Relaxed surfaces of BeZnP2 (Cmcm)

Miller indices refer to the conventional cell with roughly a = 3.7 Å, b = 19.8 Å, c = 3.6 Å. A slab's termination, or an adsorbate's site, needn't be the most stable one. Unless it was free, the lattice is the bulk crystal's, which may come from another functional.

A (130) slab (8 Be, 16 P and 8 Zn atoms), relaxed in r2SCAN:
32
Lattice="3.5672 0 0 0 11.22 0 0 0 25.6241" pbc="T T F"
P 2.675 2.477 7.086
Be 2.675 7.063 7.517
P 0.892 6.068 7.765
Zn 0.892 10.477 7.762
P 0.892 1.485 8.101
P 2.675 9.074 8.135
Zn 2.675 4.46 8.317
Be 0.892 7.902 8.978
Be 2.675 9.15 10.404
Zn 0.892 1.327 10.462
P 2.675 4.535 10.676
P 0.892 8.055 11.129
P 2.675 11.127 11.316
P 0.892 3.406 11.509
Zn 2.675 6.576 11.789
Be 0.892 10.034 12.093
Be 2.675 11.147 13.531
Zn 0.892 3.385 13.835
P 2.675 6.555 14.115
P 0.892 10.054 14.308
P 2.675 1.906 14.495
P 0.892 5.426 14.948
Be 0.892 0.812 15.22
Zn 2.675 8.634 15.162
Be 2.675 2.059 16.647
Zn 0.892 5.501 17.307
P 0.892 0.887 17.49
P 2.675 8.476 17.523
P 2.675 3.893 17.859
Zn 2.675 10.704 17.862
Be 0.892 2.899 18.107
P 0.892 7.484 18.539

A (110) slab (6 Be, 12 P and 6 Zn atoms), relaxed in r2SCAN:
24
Lattice="3.5672 0 0 0 9.8023 0 0 0 24.5127" pbc="T T F"
P 2.675 6.395 7.26
Zn 0.892 7.953 7.487
P 2.675 1.433 7.951
Be 0.892 5.537 7.993
P 0.892 0.148 8.564
Be 2.675 5.85 9.533
Zn 2.675 2.875 9.793
P 0.892 4.563 9.844
Zn 0.892 9.053 10.755
P 2.675 7.425 11.04
Be 0.892 6.132 11.403
P 2.675 2.193 12.05
P 0.892 0.847 12.463
Be 2.675 6.711 13.11
P 0.892 5.418 13.473
Zn 2.675 3.79 13.758
Zn 0.892 0.165 14.72
P 2.675 8.28 14.669
Be 0.892 6.993 14.98
P 2.675 2.893 15.949
Be 2.675 7.306 16.52
P 0.892 1.608 16.562
Zn 2.675 4.89 17.026
P 0.892 6.448 17.253
